Relaxed crystal structures

Na4Hf5O12 (P-3m1), relaxed in r2SCAN:
{"group": "P-3m1", "cell": {"a": 5.707, "c": 10.367}, "sites": [["Na", "2c", 0, 0, 0.2907], ["Na", "2d", "1/3", "2/3", 0.0832], ["Hf", "1a", 0, 0, 0], ["Hf", "2d", "1/3", "2/3", 0.4742], ["Hf", "2d", "1/3", "2/3", 0.7784], ["O", "6i", 0.1649, 0.8351, 0.8783], ["O", "6i", 0.49, 0.51, 0.6234]]}
